Relaxed point defects in Bi12SnO20 (I23)

Each is one defect in a periodic cell, named by the atoms that it adds and removes. Nearby atoms may have rearranged, and its site needn't be the most stable one. Unless it was free, the lattice is the bulk crystal's, which may come from another functional.

Fe in place of one Bi atom (Bi23FeO40Sn2, charge -1, atomic moments summing to 3.9 μB), loosely relaxed in r2SCAN:
66
Lattice="0 0 -10.2597 0 10.2597 0 10.2597 0 0" pbc="T T T"
O 3.776 7.636 -10.162
O 6.444 2.609 -10.099
Bi 8.455 6.928 -10.131
Bi 1.75 3.244 -10.037
O 8.872 1.064 -9.422
O 1.113 9.134 -9.096
O 2.505 5.022 -8.875
O 7.604 5.349 -8.869
Bi 6.948 10.117 -8.506
Bi 3.223 0.226 -8.384
Bi 5.206 3.354 -8.382
Bi 5.019 6.947 -8.418
O 8.365 8.408 -8.401
O 1.857 1.968 -8.208
O 9.885 3.696 -7.954
O 4.961 1.409 -7.661
O 0.123 6.57 -7.693
O 5.242 8.883 -7.708
O 3.219 7.07 -7.065
O 6.969 3.281 -7.022
Bi 8.446 4.972 -6.993
Bi 10.093 8.544 -7.008
Bi 1.845 5.383 -6.92
Fe 0.503 2.466 -6.828
O 7.667 0.106 -6.552
O 2.66 10.146 -6.409
O 3.922 4.026 -6.219
O 6.234 6.294 -6.238
Bi 7.068 1.836 -5.338
O 8.898 7.735 -5.286
O 9.055 2.508 -5.183
Bi 3.354 8.388 -5.242
O 1.395 2.384 -5.114
Sn 5.142 5.107 -5.108
O 1.399 7.684 -5.045
Bi 6.942 8.401 -5.01
Bi 3.383 1.778 -4.904
O 4.016 6.247 -3.95
O 6.26 3.99 -3.933
O 7.707 10.134 -3.801
O 2.641 0.07 -3.708
Bi 10.139 1.785 -3.386
Bi 1.859 4.936 -3.309
Bi 8.401 5.248 -3.305
Bi 0.168 8.416 -3.302
O 7.091 7.069 -3.214
O 3.193 3.148 -3.129
O 0.116 3.731 -2.645
O 10.165 6.454 -2.633
O 5.217 1.322 -2.468
O 5.035 8.866 -2.538
O 8.26 1.992 -2.026
Bi 5.325 6.911 -1.856
O 1.952 8.286 -1.941
Bi 7.034 0.153 -1.843
Bi 4.968 3.286 -1.784
Bi 3.324 10.05 -1.748
O 7.726 5.063 -1.344
O 2.504 5.205 -1.337
O 9.203 9.069 -1.244
O 1.178 1.129 -1.081
Bi 8.443 3.179 -0.13
Bi 1.813 6.944 -0.149
O 6.521 7.698 -0.134
O 3.728 2.579 -0.038
Sn 10.245 10.223 -0.027

Fe in place of one Bi atom (Bi23FeO40Sn2, charge +1, atomic moments summing to 3.8 μB), loosely relaxed in r2SCAN:
66
Lattice="0 0 -10.2597 0 10.2597 0 10.2597 0 0" pbc="T T T"
O 6.478 2.596 -10.126
O 3.806 7.627 -10.062
Sn 0.178 0.15 -10.033
Bi 8.516 7.174 -10
O 1.229 8.973 -9.169
O 2.489 4.9 -8.926
O 7.709 5.299 -8.874
O 1.697 1.532 -8.669
O 9.404 1.135 -8.578
Bi 3.402 10.152 -8.554
Bi 5.145 3.28 -8.51
Bi 5.123 6.889 -8.416
Bi 7.044 10.124 -8.278
O 8.293 8.306 -8.129
O 4.877 1.352 -7.748
O 10.044 3.678 -7.748
O 5.285 8.879 -7.731
O 0.156 6.535 -7.648
Fe 0.368 2.037 -7.516
O 6.909 3.244 -7.03
Bi 1.827 5.23 -6.977
O 3.342 6.867 -6.953
Bi 8.295 4.946 -6.882
Bi 10.193 8.471 -6.89
O 2.704 9.953 -6.604
O 7.59 0.126 -6.301
O 3.91 3.933 -6.311
O 6.321 6.22 -6.267
O 1.224 2.248 -5.964
Bi 3.195 1.72 -5.291
Bi 6.834 1.972 -5.194
Sn 5.044 5.129 -5.225
Bi 3.415 8.32 -5.246
O 8.991 7.819 -5.122
O 1.404 7.723 -4.991
O 8.694 2.793 -4.807
Bi 7.035 8.546 -4.815
O 6.151 4.025 -4.017
O 3.985 6.233 -3.975
O 2.592 0.053 -3.899
O 7.777 10.21 -3.595
O 3.072 3.118 -3.394
Bi 1.83 4.997 -3.379
Bi 9.912 1.833 -3.269
Bi 8.47 5.344 -3.275
Bi 0.262 8.468 -3.288
O 7.199 7.186 -3.02
O 5.239 1.375 -2.612
O 0.11 3.799 -2.609
O 10.219 6.521 -2.549
O 5.064 8.927 -2.523
Bi 4.854 3.353 -2.047
O 2.072 8.28 -1.973
Bi 3.334 10.179 -1.938
O 8.304 2.01 -1.844
Bi 5.375 6.982 -1.799
Bi 6.974 0.25 -1.665
O 2.572 5.13 -1.419
O 7.713 5.068 -1.334
O 1.038 1.159 -1.221
O 8.998 9.369 -0.667
O 3.715 2.568 -0.22
Bi 1.849 7 -0.178
Bi 1.786 3.342 -0.112
Bi 8.363 3.474 -0.067
O 6.51 7.73 -0.025

Fe in place of one Bi atom (Bi23FeO40Sn2, charge +3, atomic moments summing to 1.9 μB), loosely relaxed in r2SCAN:
66
Lattice="0 0 -10.2597 0 10.2597 0 10.2597 0 0" pbc="T T T"
O 6.44 2.609 -10.216
Sn 0.119 0.08 -10.11
Bi 8.467 7.122 -10.017
O 3.752 7.725 -10.025
O 1.238 9.024 -9.159
O 2.556 5.053 -8.937
O 7.691 5.265 -8.899
O 9.634 1.071 -8.484
Bi 5.143 3.237 -8.547
Bi 5.063 6.869 -8.496
Bi 3.468 10.117 -8.504
O 1.91 1.866 -8.403
Bi 7.036 10.113 -8.32
O 8.288 8.273 -8.142
O 5.019 1.285 -7.813
O 0.031 3.6 -7.822
O 5.276 8.871 -7.8
O 0.215 6.562 -7.704
Fe 0.512 2.034 -7.456
O 6.94 3.204 -7.05
Bi 1.867 5.297 -6.972
Bi 8.213 4.964 -6.893
O 3.388 6.898 -6.908
Bi 10.169 8.475 -6.904
O 2.758 9.971 -6.558
O 7.58 0.093 -6.325
O 3.885 3.91 -6.341
O 6.381 6.101 -6.287
O 1.153 2.104 -5.826
Bi 3.2 1.725 -5.191
Bi 6.891 1.951 -5.219
Sn 5.022 5.08 -5.246
Bi 3.395 8.332 -5.185
O 8.962 7.778 -5.14
O 1.39 7.716 -4.97
Bi 7.009 8.524 -4.854
O 8.727 2.784 -4.818
O 6.124 3.918 -4.064
O 4.022 6.22 -3.985
O 2.564 0.077 -3.854
O 7.714 10.201 -3.65
O 3.044 3.139 -3.379
Bi 1.802 5.022 -3.361
Bi 9.935 1.847 -3.266
Bi 8.456 5.347 -3.291
Bi 0.2 8.465 -3.314
O 7.148 7.163 -3.046
O 5.191 1.371 -2.655
O 0.086 3.815 -2.604
O 10.186 6.517 -2.569
O 5.009 8.926 -2.531
Bi 4.852 3.344 -2.034
O 8.285 1.984 -1.879
O 1.97 8.351 -1.916
Bi 3.305 10.184 -1.893
Bi 5.336 6.974 -1.842
Bi 6.919 0.238 -1.716
O 7.696 5.055 -1.353
O 2.547 5.175 -1.402
O 1.042 1.249 -1.11
O 8.928 9.335 -0.705
O 3.7 2.623 -0.198
Bi 8.351 3.441 -0.135
Bi 1.789 3.453 -0.061
Bi 1.798 7.049 -0.121
O 6.463 7.69 -0.021

Fe in place of one Bi atom (Bi23FeO40Sn2, charge -3, atomic moments summing to 3.9 μB), loosely relaxed in r2SCAN:
66
Lattice="0 0 -10.2597 0 10.2597 0 10.2597 0 0" pbc="T T T"
O 3.753 2.559 -10.247
O 3.775 7.567 -10.2
Bi 1.739 3.128 -10.071
Bi 8.405 6.849 -10.086
O 6.53 2.541 -9.852
O 8.965 1.032 -9.407
O 1.074 9.021 -9.076
O 2.487 4.977 -8.908
O 7.498 5.302 -8.908
Bi 3.244 0.206 -8.414
Bi 5.141 3.39 -8.376
Bi 5.065 6.99 -8.442
Bi 7.022 10.245 -8.383
O 8.304 8.415 -8.324
O 1.811 1.954 -8.228
O 9.745 3.72 -8.157
O 5.226 8.964 -7.814
O 4.881 1.446 -7.656
O 0.09 6.546 -7.685
O 3.215 7.095 -7.153
Bi 10.094 8.52 -7.025
Fe 0.488 2.699 -6.885
Bi 8.485 5.005 -6.943
Bi 1.896 5.349 -6.923
O 6.629 3.587 -6.575
O 7.738 0.247 -6.443
O 2.751 10.048 -6.431
O 3.815 4.03 -6.275
O 6.133 6.44 -6.195
O 9.652 3.627 -5.482
O 1.36 2.084 -5.294
Sn 5.246 4.948 -5.252
Bi 3.436 8.245 -5.252
O 8.913 7.751 -5.243
Bi 3.351 1.599 -5.008
Bi 6.883 1.819 -5.007
O 1.452 7.633 -5.016
Bi 6.945 8.42 -4.96
O 4.038 6.08 -4.067
Bi 9.728 2.03 -3.828
O 6.157 3.957 -3.795
O 7.7 10.064 -3.667
O 2.721 10.185 -3.731
Bi 1.873 4.846 -3.368
Bi 8.501 5.291 -3.305
Bi 0.223 8.483 -3.329
O 7.098 7.09 -3.21
O 3.17 3.054 -3.132
O 10.2 6.506 -2.66
O 0.007 3.767 -2.643
O 5.005 8.746 -2.602
O 5.264 1.27 -2.421
O 8.187 1.952 -1.913
Bi 5.346 6.816 -1.912
O 1.912 8.3 -1.884
Bi 4.926 3.252 -1.846
Bi 3.381 9.979 -1.755
Bi 7.095 0.11 -1.696
O 2.54 5.196 -1.421
O 7.778 5.111 -1.336
O 9.213 9.096 -1.27
O 1.379 1.041 -0.93
Bi 1.819 6.854 -0.154
O 6.503 7.661 -0.181
Bi 8.463 3.204 -0.066
Sn 0.047 10.177 -0.038

Fe in place of one Bi atom (Bi23FeO40Sn2, charge -2, atomic moments summing to 3 μB), loosely relaxed in r2SCAN:
66
Lattice="0 0 -10.2597 0 10.2597 0 10.2597 0 0" pbc="T T T"
O 3.799 7.645 -10.162
O 6.454 2.607 -10.094
Bi 8.448 6.896 -10.131
Bi 1.763 3.235 -10.015
O 8.853 1.032 -9.481
O 1.114 9.124 -9.089
O 2.51 5.023 -8.867
O 7.588 5.314 -8.899
Bi 6.971 10.114 -8.482
Bi 3.193 0.257 -8.393
Bi 5.21 3.342 -8.39
Bi 5.005 6.954 -8.387
O 8.384 8.385 -8.393
O 1.939 2.031 -8.203
O 9.734 3.536 -8.109
O 4.971 1.39 -7.679
O 0.097 6.467 -7.679
O 5.319 8.875 -7.662
O 3.226 7.168 -7.128
O 6.924 3.276 -6.988
Bi 8.483 4.907 -7.02
Bi 10.136 8.462 -7.005
Fe 0.52 2.801 -6.787
Bi 1.844 5.247 -6.848
O 7.694 0.123 -6.531
O 2.662 10.159 -6.409
O 3.953 3.992 -6.221
O 6.246 6.288 -6.234
Bi 6.996 1.831 -5.312
O 8.905 7.711 -5.281
Bi 3.374 8.371 -5.302
O 1.364 2.441 -5.147
O 8.933 2.59 -5.061
Sn 5.157 5.094 -5.113
O 1.415 7.698 -5.022
Bi 6.955 8.399 -5.021
Bi 3.329 1.77 -4.932
O 4.016 6.237 -3.972
O 6.264 3.974 -3.935
O 7.702 10.124 -3.786
O 2.608 0.098 -3.695
Bi 10.086 1.805 -3.381
Bi 1.861 4.947 -3.313
Bi 8.423 5.257 -3.321
Bi 0.187 8.444 -3.293
O 7.074 7.06 -3.235
O 3.206 3.164 -3.149
O 0.109 3.746 -2.624
O 10.177 6.471 -2.637
O 5.235 1.328 -2.48
O 5.025 8.872 -2.537
O 8.254 1.98 -2.034
O 1.931 8.314 -1.9
Bi 7.03 0.143 -1.823
Bi 4.974 3.288 -1.797
Bi 5.325 6.922 -1.85
Bi 3.309 10.071 -1.746
O 7.734 5.069 -1.362
O 2.548 5.246 -1.357
O 9.197 9.059 -1.258
O 1.193 1.113 -1.054
O 6.54 7.714 -0.159
O 3.741 2.567 -0.074
Bi 8.458 3.179 -0.109
Bi 1.847 6.916 -0.105
Sn 10.249 10.195 -0.034

Fe in place of one Bi atom (Bi23FeO40Sn2, atomic moments summing to 4.8 μB), loosely relaxed in r2SCAN:
66
Lattice="0 0 -10.2597 0 10.2597 0 10.2597 0 0" pbc="T T T"
O 6.489 2.601 -10.131
O 3.819 7.623 -10.095
Sn 0.178 0.154 -9.987
Bi 8.523 7.181 -10.03
O 1.257 8.976 -9.151
O 2.51 4.903 -8.927
O 7.727 5.281 -8.912
O 1.67 1.613 -8.691
O 9.342 0.928 -8.481
Bi 5.17 3.31 -8.498
Bi 3.401 10.214 -8.543
Bi 5.116 6.922 -8.4
Bi 7.11 10.152 -8.307
O 8.285 8.29 -8.145
O 10.119 3.751 -7.799
O 4.874 1.394 -7.735
O 0.153 6.55 -7.65
O 5.265 8.906 -7.735
Fe 0.32 2.022 -7.383
O 6.951 3.225 -7.06
Bi 1.8 5.217 -6.994
O 3.324 6.887 -6.974
Bi 8.377 4.927 -6.943
Bi 10.193 8.493 -6.901
O 2.673 9.984 -6.602
O 7.577 0.122 -6.303
O 3.915 3.941 -6.308
O 6.312 6.24 -6.282
O 1.15 2.152 -5.695
Bi 3.405 8.33 -5.276
Bi 3.15 1.716 -5.216
Bi 6.816 1.977 -5.219
Sn 5.052 5.142 -5.234
O 8.986 7.829 -5.134
O 1.396 7.744 -4.998
O 8.696 2.773 -4.855
Bi 7.026 8.535 -4.839
O 6.157 4.032 -4.027
O 3.99 6.254 -3.993
O 2.581 0.032 -3.853
O 7.759 10.201 -3.618
Bi 1.839 5.008 -3.366
Bi 9.936 1.836 -3.332
O 3.068 3.124 -3.339
Bi 8.464 5.342 -3.317
Bi 0.254 8.48 -3.282
O 7.19 7.174 -3.045
O 0.094 3.804 -2.66
O 5.233 1.37 -2.591
O 10.204 6.522 -2.568
O 5.058 8.917 -2.526
Bi 4.852 3.347 -2.017
O 2.059 8.266 -1.971
O 8.292 2.018 -1.888
Bi 3.327 10.144 -1.901
Bi 5.371 6.973 -1.804
Bi 6.988 0.254 -1.684
O 7.724 5.057 -1.368
O 2.589 5.172 -1.423
O 1.04 1.15 -1.193
O 9.045 9.346 -0.699
O 3.732 2.573 -0.203
Bi 1.863 6.976 -0.173
Bi 8.377 3.464 -0.114
O 6.523 7.735 -0.058
Bi 1.774 3.279 -0.047

Fe in place of one Bi atom (Bi23FeO40Sn2, charge +2, atomic moments summing to 2.8 μB), loosely relaxed in r2SCAN:
66
Lattice="0 0 -10.2597 0 10.2597 0 10.2597 0 0" pbc="T T T"
O 6.456 2.603 -10.189
Sn 0.105 0.086 -10.134
Bi 8.473 7.11 -10.03
O 3.739 7.737 -9.984
O 1.231 9.05 -9.164
O 2.568 5.03 -8.923
O 7.702 5.268 -8.895
O 9.584 1.096 -8.546
Bi 5.161 3.245 -8.534
Bi 5.085 6.873 -8.487
Bi 3.461 10.117 -8.509
O 1.883 1.84 -8.423
Bi 7.046 10.125 -8.307
O 8.305 8.286 -8.168
O 5.011 1.29 -7.804
O 10.256 3.604 -7.815
O 5.29 8.872 -7.795
O 0.24 6.572 -7.706
Fe 0.481 2.03 -7.475
O 6.956 3.198 -7.064
Bi 1.881 5.302 -6.964
Bi 8.213 4.949 -6.886
Bi 10.171 8.484 -6.914
O 3.453 6.844 -6.847
O 2.746 9.944 -6.572
O 7.604 0.096 -6.329
O 3.891 3.905 -6.305
O 6.385 6.125 -6.287
O 1.119 2.07 -5.851
Bi 3.185 1.736 -5.194
Bi 6.83 1.936 -5.212
Sn 5.016 5.126 -5.237
O 8.969 7.778 -5.154
Bi 3.402 8.345 -5.162
O 1.401 7.709 -4.971
Bi 7.021 8.527 -4.872
O 8.674 2.787 -4.79
O 6.122 4.001 -4.038
O 2.554 0.084 -3.85
O 4.013 6.234 -3.949
O 7.715 10.198 -3.647
O 3.03 3.127 -3.371
Bi 9.913 1.844 -3.281
Bi 1.789 5.028 -3.346
Bi 8.439 5.335 -3.307
Bi 0.209 8.463 -3.302
O 7.144 7.166 -3.057
O 5.202 1.38 -2.632
O 0.074 3.812 -2.614
O 10.178 6.517 -2.562
O 5.012 8.932 -2.527
Bi 4.852 3.359 -2.051
Bi 5.338 6.974 -1.851
O 2 8.333 -1.935
Bi 3.293 10.194 -1.887
O 8.301 1.96 -1.849
Bi 6.915 0.219 -1.715
O 7.694 5.044 -1.361
O 2.543 5.18 -1.394
O 1.065 1.226 -1.132
O 8.976 9.306 -0.786
O 3.705 2.613 -0.193
Bi 1.802 3.448 -0.059
Bi 8.358 3.438 -0.129
Bi 1.798 7.05 -0.131
O 6.478 7.699 -0.042
